Relaxed structures from a DFT study of these cases:
- Sn on Ga's site with added H near the interface of amorphous Al2O3 on amorphous InGaZnO4
- Sn on Ga's site near the interface of amorphous Al2O3 on amorphous InGaZnO4

They can include metastable forms and reference structures, such as a clean host or a free molecule. Learned potentials proposed many of the starting structures, and made any amorphous part.

A periodic cell (Al52Ga19HIn20O158SnZn20), relaxed in r2SCAN:
271
Lattice="11 0 0 0 11 0 0 0 25.6374" pbc="T T T"
O 7.584 9.472 0.226
O 0.291 9.912 0.245
Ga 8.303 3.753 0.318
In 2.577 3.936 0.499
Zn 6.949 0.247 0.658
Zn 3.566 0.523 0.677
O 5.708 7.185 0.677
Ga 5.697 5.295 1.086
O 8.965 5.327 1.11
In 3.573 7.496 1.096
O 1.388 7.709 1.137
In 9.422 9.074 1.06
O 5.858 3.218 1.179
In 10.95 6.13 1.172
O 3.843 5.372 1.323
O 3.094 2.186 1.637
O 9.093 2.655 1.602
Zn 10.996 2.882 1.643
O 3.369 9.789 1.587
O 0.427 0.962 1.746
Zn 1.489 9.634 1.838
O 0.94 4.459 2.187
O 5.847 0.271 2.334
O 9.666 7.526 2.549
O 8.83 10.583 2.465
Ga 5.828 2.098 2.574
O 6.39 5.536 2.879
Zn 8.446 5.81 2.976
Ga 10.403 0.279 3.099
O 4.277 7.676 3.118
Ga 2.857 1.987 3.431
Zn 8.873 2.856 3.507
O 0.435 9.706 3.501
In 4.302 9.847 3.487
O 1.099 6.699 3.722
O 7.183 2.067 3.831
O 4.609 2.644 3.888
Zn 4.998 4.65 3.97
Ga 1.368 4.854 3.976
Ga 10.777 7.957 3.973
O 2.922 0.311 4.129
In 7.408 10.892 4.118
O 9.368 4.532 4.255
In 6.01 7.29 4.33
O 1.656 2.979 4.361
Zn 2.902 7.098 4.366
O 6.072 9.347 4.409
O 10.124 1.449 4.488
O 3.229 5.151 4.588
O 7.913 6.848 5.012
Zn 1.643 10.14 5.043
O 2.993 8.799 5.235
Ga 5.705 2.367 5.508
O 8.805 10.036 5.464
O 6.161 4.183 5.55
Zn 0.137 2.921 5.652
O 10.69 8.088 5.777
O 6.55 0.815 5.91
O 0.872 4.878 5.905
In 8.312 4.945 5.973
O 5.008 6.814 6.166
In 2.801 3.977 6.382
In 9.789 0.518 6.494
O 4.122 2.239 6.582
In 8.69 8.21 6.572
O 0.843 10.722 6.714
Zn 0.296 6.496 6.751
O 9.724 2.609 7.012
In 3.839 8.213 7.097
Zn 2.706 0.85 7.175
O 1.491 2.475 7.172
Zn 5.684 5.328 7.308
O 9.416 6.276 7.375
O 4.17 10.262 7.438
O 1.746 7.642 7.703
O 7.043 8.78 7.746
In 6.357 10.792 7.674
O 7.471 4.401 7.798
Ga 0.824 9.3 7.921
O 4.031 4.438 8.032
O 8.445 0.378 8.137
In 8.099 2.521 8.509
Ga 4.42 2.638 8.536
O 6.098 1.856 8.592
O 10.123 8.996 8.614
In 0.238 2.99 8.79
Zn 8.623 5.471 9.03
O 3.354 1.145 9.141
O 5.898 6.125 9.129
O 1.981 9.841 9.278
O 4.239 8.308 9.435
Ga 3.904 10.224 9.357
O 10.934 1.047 9.488
In 6.416 8.13 9.628
O 9.45 3.757 9.658
Zn 1.872 7.43 9.678
O 5.776 10.418 9.799
O 1.701 3.738 10.015
In 9.337 10.909 10.013
Zn 1.631 0.516 10.142
Ga 4.675 5.186 10.109
Ga 9.924 7.847 10.116
O 0.144 6.516 10.192
O 8.242 7.048 10.197
O 4.595 3.335 10.363
Zn 6.101 1.286 10.545
O 3.085 6.086 10.517
O 8.051 1.497 10.576
Ga 2.953 2.947 11.212
H 1.963 8.09 11.208
O 9.745 9.315 11.274
Sn 3.996 7.663 11.548
In 1.147 5.168 11.552
O 2.172 1.376 11.72
In 9.145 2.833 11.742
O 5.358 5.979 11.815
Zn 7.445 6.281 11.935
O 5.888 8.536 11.937
O 3.443 9.7 11.874
O 5.232 1.329 12.244
O 10.941 3.575 12.301
O 8.129 4.575 12.374
Zn 5.079 10.444 12.52
O 2.834 4.177 12.553
O 10.072 1.022 12.731
Ga 0.888 1.305 13.016
Ga 9.758 8.942 13.092
O 8.266 7.753 13.182
Zn 4.359 4.986 13.307
Ga 2.241 9.203 13.272
O 3.276 7.452 13.389
O 0.513 8.314 13.408
O 0.552 5.613 13.575
Ga 5.926 2.144 13.692
Ga 6.652 8.437 13.73
O 7.786 2.239 13.753
O 1.46 10.786 13.915
O 5.883 3.954 13.986
Al 7.775 4.12 14.041
Al 0.062 4.003 14.084
O 6.297 10.214 14.08
O 0.958 2.5 14.36
Al 0.629 6.988 14.585
O 9.456 9.943 14.584
In 9.307 1.078 14.774
O 9.43 3.838 14.85
O 7.481 5.626 15.025
O 3.095 9.268 15.062
O 5.726 7.634 15.2
O 4.119 5.734 15.264
Al 3.645 7.548 15.254
O 5.331 1.497 15.363
O 10.208 7.249 15.584
Al 1.925 10.465 15.633
O 1.98 6.8 15.652
Al 6.196 10.97 15.673
O 3.07 3.426 15.83
Al 5.818 5.697 15.77
O 0.669 4.297 16.049
Al 2.457 5.083 16.041
Al 9.832 8.988 16.037
Al 1.411 2.542 16.088
Al 8.651 6.516 16.05
O 7.833 0.351 16.222
O 2.249 1.016 16.314
Al 4.586 2.783 16.416
O 8.194 8.262 16.371
O 0.454 9.694 16.376
O 10.519 1.895 16.484
Al 9.801 3.593 16.669
O 5.733 4.128 16.749
O 5.531 9.777 16.78
Al 6.507 8.233 16.915
O 8.059 2.843 17.247
O 8.926 5.172 17.196
O 6.639 6.401 17.349
O 3.952 7.689 17.263
Al 7.263 4.367 17.611
O 2.728 10.181 17.704
Al 7.9 1.185 17.78
O 2.509 5.25 17.819
Al 4.191 9.329 17.835
O 4.296 1.955 17.93
Al 2.631 1.07 18.147
O 1.539 2.609 18.056
Al 0.982 9.606 18.085
Al 2.74 6.904 18.322
O 10.319 3.54 18.493
O 6.484 0.553 18.641
Al 10.883 1.815 18.638
Al 1.157 4.337 18.629
O 1.373 7.965 18.552
O 10.194 9.12 18.582
O 6.729 8.516 18.701
O 0.87 0.233 18.832
O 9.318 0.843 18.77
O 0.116 5.772 18.896
Al 7.197 6.806 19.138
Al 9.454 5.07 19.21
O 7.458 4.766 19.326
O 8.936 6.857 19.332
Al 10.693 7.463 19.279
Al 5.12 1.535 19.472
O 4.547 9.365 19.629
Al 9.477 10.328 19.664
Al 6.378 9.986 19.784
O 3.334 0.916 19.892
O 3.461 6.758 19.935
O 1.885 4.263 20.333
O 0.447 1.941 20.449
O 5.949 6.41 20.351
O 5.994 2.82 20.456
O 7.987 10.185 20.509
Al 0.971 0.224 20.723
Al 4.841 7.784 20.738
Al 6.158 4.644 20.785
O 5.567 0.371 20.875
O 9.769 4.724 20.94
O 2.066 9.777 20.854
Al 3.756 10.497 20.941
O 0.106 7.498 21.008
Al 2.954 5.495 21.052
O 10.438 10.399 21.096
Al 1.307 3.022 21.471
O 6.194 8.795 21.461
O 4.38 4.592 21.634
Al 6.6 1.672 21.821
Al 0.055 5.8 21.81
Al 1.665 8.189 21.776
O 3.612 8.242 22.014
Al 7.59 9.623 22.136
O 1.825 6.292 22.153
O 8.271 2.349 22.254
O 7.192 4.866 22.302
Al 8.877 4.206 22.39
O 1.004 0.488 22.541
O 2.699 2.474 22.5
O 0.441 3.99 22.637
O 3.87 10.942 22.757
Al 4.149 3.389 22.918
Al 10.612 10.254 22.88
O 6.984 0.108 23.007
O 9.059 9.085 22.994
O 5.617 2.418 23.128
O 9.786 5.95 23.09
Al 2.477 0.87 23.31
O 0.77 8.87 23.282
O 5.027 6.434 23.625
Al 4.145 7.903 23.642
Al 6.584 5.759 23.717
Al 5.35 10.823 23.74
Al 9.277 7.47 23.767
Al 8.715 1.733 23.875
O 10.005 0.536 24.197
O 9.321 3.549 24.21
O 7.581 7.165 24.204
Al 0.109 3.937 24.332
O 5.361 9.12 24.258
O 4.064 3.481 24.689
O 2.83 8.038 24.776
O 2.16 0.535 24.97
Al 5.719 2.649 25.021
Al 1.049 8.392 25.017
O 6.699 4.605 25.103
O 5.203 0.812 25.223
O 7.509 1.954 25.179
O 0.999 5.15 25.221
O 10.269 7.663 25.233
Al 6.557 8.218 25.214
O 0.596 2.577 25.346
Al 0.455 0.743 25.509

A periodic cell (Al52Ga19HIn20O158SnZn20), relaxed in r2SCAN:
271
Lattice="11 0 0 0 11 0 0 0 25.6374" pbc="T T T"
Ga 8.363 3.73 0.262
O 7.599 9.475 0.276
O 0.293 9.906 0.265
In 2.593 3.941 0.516
Zn 3.575 0.51 0.64
Zn 6.901 0.236 0.65
O 5.74 7.178 0.766
Ga 5.722 5.28 1.118
O 8.988 5.304 1.135
In 3.586 7.477 1.119
In 9.434 9.067 1.11
O 5.845 3.204 1.207
In 10.958 6.11 1.165
O 1.389 7.698 1.187
O 3.862 5.357 1.377
O 3.104 2.171 1.615
O 9.091 2.632 1.602
Zn 10.995 2.864 1.629
O 3.394 9.78 1.576
O 0.442 0.947 1.763
Zn 1.517 9.645 1.834
O 0.947 4.437 2.199
O 5.857 0.261 2.338
Ga 5.865 2.081 2.591
O 9.702 7.513 2.594
O 8.879 10.543 2.564
O 6.419 5.511 2.922
Zn 8.486 5.775 2.979
Ga 10.45 0.278 3.146
O 4.313 7.67 3.142
Ga 2.902 1.968 3.403
In 4.384 9.844 3.441
Zn 8.892 2.813 3.499
O 0.493 9.7 3.524
O 1.136 6.664 3.794
O 7.199 2.033 3.873
O 4.641 2.628 3.909
Zn 5.009 4.635 3.984
Ga 1.395 4.807 3.976
Ga 10.845 7.956 3.983
O 3.018 0.303 4.108
In 7.49 10.882 4.207
O 9.371 4.486 4.263
In 6.072 7.283 4.316
O 1.709 2.928 4.366
Zn 2.941 7.089 4.387
O 6.133 9.345 4.419
O 10.131 1.415 4.554
O 3.245 5.128 4.622
O 7.969 6.836 5.03
Zn 1.734 10.181 5.006
O 3.052 8.81 5.234
Ga 5.733 2.33 5.526
Zn 0.149 2.823 5.642
O 6.164 4.153 5.581
O 8.858 10.032 5.591
O 10.782 8.08 5.812
O 0.854 4.754 5.877
O 6.638 0.828 6
In 8.302 4.913 5.956
O 5.079 6.773 6.154
In 2.807 3.907 6.362
O 4.146 2.204 6.619
In 8.763 8.165 6.601
In 9.85 0.447 6.692
Zn 0.311 6.379 6.664
O 0.923 10.671 6.706
In 3.937 8.211 7.046
O 9.77 2.542 7.099
Zn 2.726 0.757 7.229
O 1.532 2.409 7.189
Zn 5.683 5.267 7.302
O 9.46 6.19 7.356
O 1.846 7.444 7.529
O 4.256 10.22 7.513
O 7.053 8.727 7.68
Ga 0.835 9.077 7.672
In 6.423 10.763 7.739
O 7.491 4.357 7.801
O 3.996 4.418 8.077
O 8.472 0.348 8.337
O 10.163 8.822 8.448
In 8.089 2.497 8.53
O 6.065 1.838 8.643
Ga 4.375 2.571 8.557
In 0.269 2.906 8.79
Zn 8.642 5.426 9.001
O 2.008 9.513 9.137
O 3.327 1.03 9.178
O 5.91 6.029 9.154
O 10.999 0.931 9.41
O 4.348 8.187 9.416
Zn 1.972 7.432 9.485
In 6.497 8.047 9.527
Ga 3.959 10.112 9.454
O 9.509 3.765 9.691
O 5.868 10.339 9.85
O 1.626 3.863 10.011
Ga 4.54 5.187 10.018
Ga 9.917 7.923 10.058
Zn 1.591 0.17 10.156
O 8.289 6.984 10.18
In 9.363 0.146 10.361
O 4.483 3.348 10.378
O 0.329 6.837 10.41
Zn 6.055 1.268 10.543
O 7.955 1.687 10.627
O 3.008 6.249 10.623
Ga 2.834 2.961 11.165
O 9.449 9.294 11.242
H 0.996 9.78 11.336
O 3.55 9.675 11.472
O 2.107 1.368 11.603
In 1.069 5.213 11.592
Sn 4.193 7.649 11.579
In 9.12 2.974 11.741
O 5.325 5.935 11.826
Zn 7.469 6.352 11.967
O 5.972 8.51 12.053
O 5.21 1.276 12.251
O 10.034 0.909 12.432
O 0.003 3.45 12.373
Zn 5.155 10.383 12.41
O 8.184 4.677 12.455
O 2.741 4.166 12.562
Ga 1.859 9.326 12.623
Ga 0.799 1.347 12.852
Ga 9.657 8.98 13.069
Zn 4.374 4.812 13.252
O 8.264 7.736 13.281
O 3.097 7.847 13.25
O 0.367 8.302 13.353
O 0.328 5.607 13.547
Ga 5.992 2.065 13.665
O 7.858 2.231 13.716
O 1.569 10.78 13.731
O 5.909 3.872 13.921
Ga 6.698 8.48 13.855
Al 7.747 4.144 14.081
O 6.347 10.276 14.067
Al 0.014 3.965 14.161
O 0.602 2.225 14.444
Al 0.497 7 14.543
O 9.498 10.021 14.58
In 9.398 1.148 14.784
O 9.371 3.819 14.925
O 7.408 5.656 15.036
O 4.08 5.759 15.08
Al 3.531 7.561 15.066
O 5.641 7.672 15.18
O 5.39 1.53 15.375
O 3.183 9.341 15.405
Al 1.828 10.497 15.434
O 1.937 6.789 15.479
O 10.163 7.299 15.646
Al 6.296 0.031 15.667
O 3.053 3.395 15.756
Al 5.742 5.811 15.776
O 0.724 4.271 15.894
Al 2.439 5.084 15.97
Al 1.376 2.502 16.118
Al 8.577 6.572 16.069
Al 9.805 9.051 16.085
O 7.914 0.418 16.237
O 2.206 0.947 16.313
O 8.108 8.341 16.298
O 0.473 9.74 16.336
Al 4.583 2.812 16.4
O 10.46 1.926 16.627
O 5.66 4.226 16.729
O 5.58 9.846 16.732
Al 9.671 3.588 16.753
Al 6.454 8.288 16.989
Al 3.925 9.39 17.017
O 8.889 5.215 17.193
O 3.991 7.649 17.192
O 7.968 2.915 17.303
O 6.637 6.462 17.347
Al 7.189 4.475 17.631
O 2.485 5.314 17.748
Al 7.906 1.242 17.805
O 4.271 2.005 17.92
O 1.542 2.643 18.035
O 2.805 10.22 17.962
Al 1.027 9.662 18.071
Al 2.642 1.071 18.193
Al 2.805 6.96 18.339
O 10.295 3.582 18.513
O 1.375 7.982 18.455
O 10.188 9.168 18.51
O 6.455 0.626 18.591
Al 10.855 1.843 18.655
Al 1.192 4.373 18.653
O 6.77 8.587 18.712
O 0.852 0.277 18.835
O 9.271 0.867 18.846
O 0.127 5.785 18.91
Al 9.447 5.118 19.238
Al 7.218 6.892 19.183
Al 10.73 7.496 19.234
O 7.441 4.879 19.337
O 8.965 6.916 19.303
Al 5.106 1.615 19.481
Al 6.34 10.116 19.681
Al 9.423 10.302 19.674
O 3.382 0.986 19.941
O 4.684 9.409 19.916
O 3.465 6.793 19.957
O 1.931 4.27 20.327
O 5.958 2.975 20.398
O 5.964 6.52 20.39
O 0.451 1.972 20.451
O 7.923 10.053 20.509
Al 0.925 0.241 20.736
Al 6.145 4.768 20.822
O 5.731 0.529 20.902
Al 4.879 7.885 20.883
O 2.034 9.797 20.855
Al 3.71 10.504 20.927
O 9.735 4.755 20.959
O 0.128 7.549 20.964
Al 2.948 5.544 21.073
O 10.391 10.421 21.1
Al 1.315 3.049 21.483
Al 6.584 1.881 21.742
O 4.378 4.671 21.687
Al 0.024 5.849 21.797
Al 1.669 8.194 21.799
O 6.173 8.677 21.921
O 3.548 8.199 22.101
O 1.778 6.289 22.154
Al 7.602 9.58 22.183
O 8.255 2.357 22.273
O 7.192 4.901 22.333
O 1.004 0.489 22.542
O 2.702 2.495 22.517
Al 8.892 4.223 22.46
O 0.416 3.997 22.631
O 3.908 10.956 22.727
Al 4.14 3.435 22.943
Al 10.616 10.229 22.887
O 9.092 9.07 23.009
O 5.628 2.482 23.118
O 9.788 6.024 23.067
O 7.127 0.098 23.156
Al 2.491 0.87 23.299
O 0.782 8.867 23.303
Al 4.159 7.922 23.707
Al 5.386 10.798 23.726
Al 8.46 1.371 23.777
Al 6.594 5.777 23.771
O 5.031 6.445 23.757
Al 9.272 7.484 23.816
O 9.963 0.472 24.178
O 9.316 3.703 24.231
Al 0.097 3.918 24.333
O 7.598 7.162 24.299
O 5.3 9.16 24.428
O 4.068 3.495 24.708
O 2.818 8.011 24.822
O 2.151 0.521 24.954
Al 5.731 2.679 25.035
Al 1.051 8.383 25.043
O 6.696 4.587 25.134
O 5.203 0.836 25.186
O 7.509 1.946 25.179
O 1.019 5.116 25.232
O 0.559 2.546 25.34
O 10.282 7.658 25.271
Al 6.55 8.22 25.278
Al 0.437 0.728 25.497

A periodic cell (Al52Ga19HIn20O158SnZn20), relaxed in r2SCAN:
271
Lattice="11 0 0 0 11 0 0 0 25.6374" pbc="T T T"
Ga 8.316 3.746 0.323
O 7.586 9.473 0.258
O 0.289 9.906 0.263
In 2.586 3.938 0.505
Zn 6.928 0.246 0.632
Zn 3.568 0.512 0.649
O 5.732 7.191 0.772
Ga 5.708 5.293 1.104
O 8.975 5.316 1.141
In 3.575 7.481 1.112
In 9.422 9.068 1.079
O 5.857 3.214 1.198
In 10.949 6.121 1.173
O 1.379 7.7 1.185
O 3.851 5.359 1.363
O 3.107 2.177 1.626
O 9.107 2.643 1.609
Zn 0.01 2.876 1.641
O 3.376 9.788 1.587
O 0.45 0.956 1.758
Zn 1.499 9.634 1.842
O 0.945 4.458 2.206
O 5.868 0.265 2.346
O 8.857 10.573 2.499
Ga 5.841 2.091 2.584
O 9.681 7.531 2.585
O 6.397 5.512 2.912
Zn 8.465 5.807 2.994
Ga 10.425 0.281 3.111
O 4.267 7.663 3.14
Ga 2.874 1.977 3.412
Zn 8.881 2.841 3.503
O 0.466 9.713 3.528
In 4.334 9.839 3.464
O 1.093 6.681 3.813
O 7.188 2.063 3.854
O 4.618 2.636 3.905
Zn 4.981 4.641 3.972
Ga 1.374 4.825 3.991
Ga 10.803 7.978 3.993
O 2.98 0.315 4.123
In 7.421 10.883 4.118
O 9.372 4.508 4.271
In 6.024 7.273 4.309
O 1.682 2.947 4.37
Zn 2.902 7.097 4.394
O 6.091 9.331 4.413
O 10.134 1.438 4.514
O 3.224 5.139 4.63
O 7.933 6.826 4.998
Zn 1.697 10.192 5.033
O 3.021 8.821 5.234
Ga 5.711 2.352 5.518
O 8.815 10.018 5.466
O 6.146 4.173 5.572
Zn 0.152 2.862 5.661
O 10.716 8.101 5.823
O 6.573 0.813 5.933
O 0.854 4.789 5.908
In 8.288 4.919 5.96
O 5.046 6.792 6.164
In 2.802 3.934 6.395
In 9.797 0.48 6.513
In 8.694 8.179 6.542
O 4.148 2.231 6.64
Zn 0.273 6.413 6.683
O 0.854 10.691 6.711
O 9.762 2.553 7.069
In 3.89 8.223 7.059
O 1.524 2.418 7.198
Zn 2.72 0.787 7.256
Zn 5.671 5.287 7.306
O 9.414 6.238 7.37
O 4.2 10.248 7.498
O 1.773 7.51 7.552
O 7.035 8.739 7.663
In 6.36 10.768 7.675
O 7.475 4.354 7.795
Ga 0.784 9.148 7.75
O 4.001 4.437 8.09
O 8.441 0.352 8.157
In 8.1 2.495 8.524
Ga 4.4 2.586 8.585
O 10.121 8.949 8.592
O 6.086 1.828 8.658
In 0.254 2.899 8.809
Zn 8.617 5.419 9.015
O 3.34 1.049 9.203
O 5.913 6.045 9.158
O 1.99 9.556 9.172
O 4.321 8.204 9.373
O 10.992 0.958 9.512
Zn 1.979 7.458 9.499
In 6.483 8.061 9.523
Ga 3.95 10.13 9.461
O 9.477 3.74 9.683
O 5.889 10.313 9.793
O 1.64 3.856 9.994
Ga 4.55 5.2 10.041
In 9.33 10.919 10.035
Ga 9.91 7.894 10.136
Zn 1.583 0.177 10.234
O 8.276 6.984 10.194
O 4.498 3.363 10.383
O 0.336 6.825 10.408
Zn 6.137 1.192 10.552
O 8.063 1.515 10.585
O 3.016 6.273 10.624
Ga 2.842 2.956 11.159
O 9.467 9.305 11.293
H 1.005 9.777 11.382
O 3.563 9.678 11.466
O 2.121 1.373 11.644
In 1.069 5.2 11.589
Sn 4.199 7.657 11.594
In 9.14 2.83 11.773
O 5.33 5.945 11.831
Zn 7.487 6.3 11.977
O 5.975 8.526 12.042
O 5.235 1.269 12.226
O 10.974 3.501 12.343
O 8.162 4.592 12.402
O 2.763 4.187 12.526
Zn 5.122 10.387 12.466
O 10.074 0.956 12.728
Ga 1.86 9.311 12.664
Ga 0.87 1.337 12.957
Ga 9.655 8.99 13.129
Zn 4.365 4.823 13.266
O 8.269 7.715 13.276
O 3.115 7.86 13.273
O 0.37 8.299 13.376
O 0.421 5.615 13.579
Ga 5.956 2.078 13.669
O 7.812 2.215 13.722
Ga 6.704 8.462 13.848
O 1.63 10.766 13.78
O 5.895 3.884 13.934
Al 0.063 3.975 14.143
Al 7.762 4.111 14.056
O 6.329 10.253 14.079
O 0.906 2.407 14.404
Al 0.525 7.009 14.579
O 9.486 9.962 14.666
In 9.353 1.101 14.794
O 9.41 3.794 14.873
O 7.438 5.627 15.022
O 4.089 5.758 15.095
Al 3.566 7.559 15.096
O 5.661 7.65 15.183
O 5.357 1.511 15.37
O 3.24 9.335 15.438
O 1.962 6.811 15.525
Al 1.883 10.484 15.481
Al 6.275 0.017 15.674
O 10.189 7.277 15.682
O 3.07 3.43 15.812
Al 5.766 5.769 15.762
O 0.689 4.294 15.989
Al 2.435 5.101 16.01
Al 1.426 2.517 16.123
Al 8.596 6.55 16.064
O 7.887 0.407 16.239
Al 9.83 9.018 16.183
O 2.25 0.952 16.331
O 8.122 8.3 16.324
O 0.524 9.708 16.345
Al 4.591 2.802 16.418
O 10.51 1.905 16.536
Al 9.755 3.592 16.702
O 5.692 4.191 16.722
O 5.606 9.823 16.758
Al 6.469 8.251 16.992
Al 3.958 9.371 17.065
O 8.917 5.192 17.182
O 4.013 7.633 17.225
O 8.019 2.895 17.262
O 6.648 6.421 17.341
Al 7.227 4.439 17.608
Al 7.907 1.239 17.799
O 2.502 5.31 17.783
O 4.291 1.998 17.94
O 1.552 2.622 18.049
O 2.817 10.214 17.971
Al 1.054 9.647 18.075
Al 2.659 1.068 18.201
Al 2.813 6.954 18.362
O 10.163 9.144 18.445
O 10.312 3.552 18.496
O 1.378 7.976 18.492
O 6.469 0.618 18.602
Al 1.192 4.359 18.643
Al 10.873 1.824 18.656
O 6.774 8.543 18.72
O 0.849 0.25 18.836
O 9.291 0.851 18.811
O 0.126 5.771 18.891
Al 9.452 5.092 19.205
Al 7.212 6.844 19.179
Al 10.722 7.473 19.228
O 7.459 4.824 19.324
O 8.961 6.889 19.298
Al 5.117 1.6 19.501
Al 9.422 10.289 19.647
Al 6.331 10.077 19.661
O 3.358 0.987 19.947
O 4.668 9.364 19.883
O 3.458 6.776 19.979
O 1.913 4.261 20.335
O 5.95 6.452 20.367
O 0.445 1.949 20.452
O 5.989 2.899 20.46
O 7.92 10.072 20.493
Al 0.94 0.217 20.727
Al 6.152 4.701 20.818
O 5.654 0.457 20.879
O 9.749 4.76 20.936
Al 4.88 7.843 20.863
O 2.058 9.789 20.865
Al 3.753 10.506 20.919
O 0.117 7.533 20.965
Al 2.943 5.522 21.085
O 10.402 10.385 21.074
Al 1.308 3.029 21.478
O 4.374 4.641 21.688
Al 6.606 1.725 21.827
Al 0.021 5.839 21.792
Al 1.674 8.19 21.792
O 6.201 8.614 21.871
O 3.553 8.172 22.098
O 1.767 6.272 22.164
Al 7.571 9.6 22.169
O 8.279 2.375 22.258
O 7.196 4.899 22.33
Al 8.888 4.227 22.409
O 0.986 0.48 22.537
O 2.689 2.482 22.524
O 0.39 3.966 22.63
O 3.891 10.942 22.739
Al 4.143 3.405 22.939
Al 10.597 10.238 22.877
O 7.016 0.127 23.045
O 9.069 9.091 23.016
O 5.629 2.462 23.138
O 9.773 5.974 23.088
Al 2.477 0.851 23.291
O 0.763 8.864 23.294
Al 4.152 7.909 23.703
Al 5.363 10.799 23.739
Al 6.591 5.778 23.756
O 5.023 6.432 23.782
Al 9.265 7.481 23.795
Al 8.691 1.708 23.871
O 10.001 0.532 24.202
O 9.318 3.553 24.233
Al 0.11 3.915 24.334
O 7.595 7.159 24.289
O 5.295 9.149 24.409
O 4.065 3.486 24.708
O 2.809 8.015 24.819
O 2.156 0.514 24.953
Al 5.723 2.66 25.029
Al 1.042 8.385 25.032
O 6.71 4.602 25.132
O 5.204 0.826 25.212
O 7.51 1.959 25.195
O 0.997 5.13 25.23
O 10.275 7.654 25.255
Al 6.541 8.215 25.265
O 0.602 2.562 25.354
Al 0.455 0.731 25.504
